Relaxed structures from a DFT study of CF adsorbed on bare Ru(0001)

They can include metastable forms and reference structures, such as a clean host or a free molecule. Learned potentials proposed many of the starting structures, and made any amorphous part.

A slab (CFRu64), relaxed in r2SCAN+rVV10 with the first 32 atoms held:
66
Lattice="10.788 0 0 -5.394 9.3427 0 0 0 23" pbc="T T F"
Ru 0 1.557 5
Ru 2.697 1.557 5
Ru 5.394 1.557 5
Ru 8.091 1.557 5
Ru -1.349 3.893 5
Ru 1.349 3.893 5
Ru 4.045 3.893 5
Ru 6.743 3.893 5
Ru -2.697 6.229 5
Ru 0 6.229 5
Ru 2.697 6.229 5
Ru 5.394 6.229 5
Ru -4.045 8.564 5
Ru -1.349 8.564 5
Ru 1.349 8.564 5
Ru 4.045 8.564 5
Ru 1.349 0.779 7.126
Ru 4.045 0.779 7.126
Ru 6.743 0.779 7.126
Ru 9.44 0.779 7.126
Ru 0 3.114 7.126
Ru 2.697 3.114 7.126
Ru 5.394 3.114 7.126
Ru 8.091 3.114 7.126
Ru -1.349 5.45 7.126
Ru 1.349 5.45 7.126
Ru 4.045 5.45 7.126
Ru 6.743 5.45 7.126
Ru -2.697 7.786 7.126
Ru 0 7.786 7.126
Ru 2.697 7.786 7.126
Ru 5.394 7.786 7.126
Ru 2.705 1.553 9.236
Ru 8.102 1.555 9.243
Ru -1.351 3.895 9.248
Ru 4.05 3.883 9.25
Ru 6.761 3.893 9.247
Ru -2.688 6.213 9.247
Ru 0.008 6.221 9.242
Ru 2.704 6.223 9.246
Ru 5.405 6.222 9.242
Ru 1.356 8.56 9.245
Ru 4.055 8.562 9.247
Ru 0.017 1.552 9.252
Ru 5.396 1.557 9.254
Ru 1.362 3.882 9.251
Ru -4.035 8.566 9.251
Ru -1.347 8.563 9.253
Ru 6.73 0.778 11.297
Ru 9.457 0.779 11.297
Ru -0.03 3.133 11.293
Ru 5.434 3.136 11.296
Ru 8.094 3.101 11.296
Ru 1.357 5.435 11.298
Ru 4.044 5.436 11.297
Ru -1.335 5.455 11.296
Ru 6.742 5.451 11.294
Ru -2.694 7.739 11.294
Ru -0.005 7.795 11.296
Ru 2.701 7.784 11.292
Ru 5.405 7.793 11.297
Ru 1.286 0.737 11.378
Ru 4.112 0.739 11.372
Ru 2.7 3.19 11.378
C 2.703 1.557 12.544
F 2.698 1.559 13.879

A slab (CFRu64), relaxed in r2SCAN+rVV10 with the first 32 atoms held:
66
Lattice="10.788 0 0 -5.394 9.3427 0 0 0 23" pbc="T T F"
Ru 0 1.557 5
Ru 2.697 1.557 5
Ru 5.394 1.557 5
Ru 8.091 1.557 5
Ru -1.349 3.893 5
Ru 1.349 3.893 5
Ru 4.045 3.893 5
Ru 6.743 3.893 5
Ru -2.697 6.229 5
Ru 0 6.229 5
Ru 2.697 6.229 5
Ru 5.394 6.229 5
Ru -4.045 8.564 5
Ru -1.349 8.564 5
Ru 1.349 8.564 5
Ru 4.045 8.564 5
Ru 1.349 0.779 7.126
Ru 4.045 0.779 7.126
Ru 6.743 0.779 7.126
Ru 9.44 0.779 7.126
Ru 0 3.114 7.126
Ru 2.697 3.114 7.126
Ru 5.394 3.114 7.126
Ru 8.091 3.114 7.126
Ru -1.349 5.45 7.126
Ru 1.349 5.45 7.126
Ru 4.045 5.45 7.126
Ru 6.743 5.45 7.126
Ru -2.697 7.786 7.126
Ru 0 7.786 7.126
Ru 2.697 7.786 7.126
Ru 5.394 7.786 7.126
Ru 5.403 1.559 9.246
Ru 8.099 1.558 9.246
Ru -1.35 3.893 9.208
Ru 4.061 3.896 9.208
Ru 0.003 6.221 9.245
Ru 2.71 6.22 9.246
Ru 5.4 6.224 9.247
Ru -4.04 8.549 9.208
Ru -1.345 8.556 9.246
Ru 1.356 8.56 9.241
Ru 4.059 8.558 9.246
Ru 0.014 1.554 9.26
Ru 2.698 1.557 9.256
Ru 1.358 3.882 9.26
Ru 6.753 3.887 9.252
Ru -2.686 6.223 9.252
Ru 4.076 0.761 11.296
Ru 6.744 0.779 11.292
Ru 9.416 0.757 11.298
Ru 5.389 3.107 11.29
Ru 8.1 3.105 11.292
Ru -1.336 5.445 11.292
Ru 4.04 5.441 11.293
Ru 6.745 5.449 11.295
Ru 1.355 5.481 11.298
Ru -2.694 7.794 11.29
Ru 0 7.783 11.291
Ru 2.699 7.785 11.29
Ru 5.399 7.794 11.293
Ru 1.353 0.769 11.395
Ru -0.003 3.119 11.385
Ru 2.706 3.117 11.395
C 1.353 2.33 12.668
F 1.351 2.331 13.991

A slab (CFRu64), relaxed in rev-vdW-DF2 with the first 32 atoms held:
66
Lattice="10.8452 0 0 -5.4226 9.3922 0 0 0 23.1219" pbc="T T F"
Ru 0 1.565 5.027
Ru 2.711 1.565 5.027
Ru 5.423 1.565 5.027
Ru 8.134 1.565 5.027
Ru -1.356 3.914 5.027
Ru 1.356 3.914 5.027
Ru 4.066 3.914 5.027
Ru 6.779 3.914 5.027
Ru -2.711 6.262 5.027
Ru 0 6.262 5.027
Ru 2.711 6.262 5.027
Ru 5.423 6.262 5.027
Ru -4.066 8.609 5.027
Ru -1.356 8.609 5.027
Ru 1.356 8.609 5.027
Ru 4.066 8.609 5.027
Ru 1.356 0.783 7.164
Ru 4.066 0.783 7.164
Ru 6.779 0.783 7.164
Ru 9.49 0.783 7.164
Ru 0 3.131 7.164
Ru 2.711 3.131 7.164
Ru 5.423 3.131 7.164
Ru 8.134 3.131 7.164
Ru -1.356 5.479 7.164
Ru 1.356 5.479 7.164
Ru 4.066 5.479 7.164
Ru 6.779 5.479 7.164
Ru -2.711 7.827 7.164
Ru 0 7.827 7.164
Ru 2.711 7.827 7.164
Ru 5.423 7.827 7.164
Ru 0.014 1.561 9.298
Ru 2.718 1.562 9.285
Ru 5.423 1.566 9.301
Ru 8.143 1.563 9.292
Ru -1.359 3.916 9.295
Ru 1.367 3.904 9.298
Ru 4.07 3.905 9.297
Ru 6.794 3.914 9.295
Ru -2.704 6.248 9.295
Ru 0.007 6.255 9.291
Ru 2.717 6.257 9.294
Ru 5.431 6.257 9.291
Ru -4.058 8.612 9.297
Ru -1.355 8.609 9.301
Ru 1.361 8.607 9.293
Ru 4.074 8.607 9.294
Ru 1.297 0.745 11.437
Ru 4.13 0.746 11.431
Ru 6.767 0.784 11.357
Ru 9.506 0.784 11.358
Ru -0.031 3.149 11.356
Ru 8.136 3.118 11.357
Ru 2.714 3.201 11.437
Ru 5.462 3.153 11.356
Ru -1.343 5.484 11.357
Ru 1.363 5.464 11.358
Ru 4.066 5.466 11.357
Ru 6.776 5.48 11.355
Ru -2.71 7.782 11.356
Ru -0.006 7.836 11.357
Ru 2.713 7.826 11.353
Ru 5.433 7.834 11.357
C 2.716 1.562 12.616
F 2.716 1.563 13.96

A slab (CFRu64), relaxed in vdW-DF2 with the first 32 atoms held:
66
Lattice="11.1785 0 0 -5.5893 9.6809 0 0 0 23.8326" pbc="T T F"
Ru 0 1.613 5.181
Ru 2.795 1.613 5.181
Ru 5.589 1.613 5.181
Ru 8.384 1.613 5.181
Ru -1.398 4.034 5.181
Ru 1.398 4.034 5.181
Ru 4.191 4.034 5.181
Ru 6.987 4.034 5.181
Ru -2.795 6.455 5.181
Ru 0 6.455 5.181
Ru 2.795 6.455 5.181
Ru 5.589 6.455 5.181
Ru -4.191 8.874 5.181
Ru -1.398 8.874 5.181
Ru 1.398 8.874 5.181
Ru 4.191 8.874 5.181
Ru 1.398 0.807 7.384
Ru 4.191 0.807 7.384
Ru 6.987 0.807 7.384
Ru 9.782 0.807 7.384
Ru 0 3.227 7.384
Ru 2.795 3.227 7.384
Ru 5.589 3.227 7.384
Ru 8.384 3.227 7.384
Ru -1.398 5.647 7.384
Ru 1.398 5.647 7.384
Ru 4.191 5.647 7.384
Ru 6.987 5.647 7.384
Ru -2.795 8.068 7.384
Ru 0 8.068 7.384
Ru 2.795 8.068 7.384
Ru 5.589 8.068 7.384
Ru 0.015 1.608 9.586
Ru 2.8 1.61 9.56
Ru 5.587 1.613 9.589
Ru 8.392 1.612 9.577
Ru -1.403 4.037 9.578
Ru 1.41 4.023 9.586
Ru 4.192 4.024 9.586
Ru 7.003 4.036 9.578
Ru -2.788 6.439 9.578
Ru 0.006 6.448 9.576
Ru 5.597 6.45 9.576
Ru 2.8 6.45 9.58
Ru -4.183 8.88 9.586
Ru -1.398 8.876 9.589
Ru 1.402 8.872 9.579
Ru 4.198 8.872 9.58
Ru 6.97 0.809 11.705
Ru 9.802 0.809 11.706
Ru 8.386 3.211 11.702
Ru -0.043 3.252 11.7
Ru 5.639 3.256 11.701
Ru 1.406 5.629 11.706
Ru 4.19 5.631 11.705
Ru -1.382 5.654 11.702
Ru 6.981 5.65 11.7
Ru -2.795 8.01 11.701
Ru -0.01 8.081 11.705
Ru 2.795 8.067 11.7
Ru 5.602 8.078 11.705
Ru 1.321 0.761 11.795
Ru 4.271 0.761 11.789
Ru 2.796 3.316 11.795
C 2.8 1.611 12.937
F 2.794 1.614 14.315

A slab (CFRu64), relaxed in RPBE with the first 32 atoms held:
66
Lattice="10.939 0 0 -5.4695 9.4735 0 0 0 23.322" pbc="T T F"
Ru 0 1.579 5.07
Ru 2.735 1.579 5.07
Ru 5.47 1.579 5.07
Ru 8.204 1.579 5.07
Ru -1.368 3.947 5.07
Ru 1.368 3.947 5.07
Ru 4.102 3.947 5.07
Ru 6.837 3.947 5.07
Ru -2.735 6.316 5.07
Ru 0 6.316 5.07
Ru 2.735 6.316 5.07
Ru 5.469 6.316 5.07
Ru -4.102 8.684 5.07
Ru -1.368 8.684 5.07
Ru 1.368 8.684 5.07
Ru 4.102 8.684 5.07
Ru 1.368 0.79 7.226
Ru 4.102 0.79 7.226
Ru 6.837 0.79 7.226
Ru 9.572 0.79 7.226
Ru 0 3.158 7.226
Ru 2.735 3.158 7.226
Ru 5.469 3.158 7.226
Ru 8.204 3.158 7.226
Ru -1.368 5.526 7.226
Ru 1.368 5.526 7.226
Ru 4.102 5.526 7.226
Ru 6.837 5.526 7.226
Ru -2.735 7.895 7.226
Ru 0 7.895 7.226
Ru 2.735 7.895 7.226
Ru 5.47 7.895 7.226
Ru 0.015 1.574 9.38
Ru 2.741 1.575 9.363
Ru 5.47 1.579 9.383
Ru 8.214 1.577 9.373
Ru 1.379 3.937 9.38
Ru 4.105 3.938 9.379
Ru 6.854 3.948 9.376
Ru -1.372 3.95 9.376
Ru -2.727 6.301 9.376
Ru 0.006 6.309 9.372
Ru 2.741 6.311 9.376
Ru 5.478 6.311 9.372
Ru -4.093 8.686 9.379
Ru -1.367 8.684 9.383
Ru 1.373 8.681 9.375
Ru 4.11 8.682 9.376
Ru -0.035 3.178 11.449
Ru 5.512 3.182 11.45
Ru 6.835 5.527 11.449
Ru -2.735 7.846 11.45
Ru 2.736 7.894 11.448
Ru 1.312 0.754 11.537
Ru 4.16 0.756 11.532
Ru 6.824 0.79 11.451
Ru 9.589 0.79 11.453
Ru 8.206 3.145 11.451
Ru 2.738 3.224 11.537
Ru -1.355 5.532 11.451
Ru 1.376 5.511 11.452
Ru 4.099 5.512 11.452
Ru -0.007 7.906 11.451
Ru 5.48 7.904 11.452
C 2.737 1.577 12.718
F 2.732 1.58 14.077
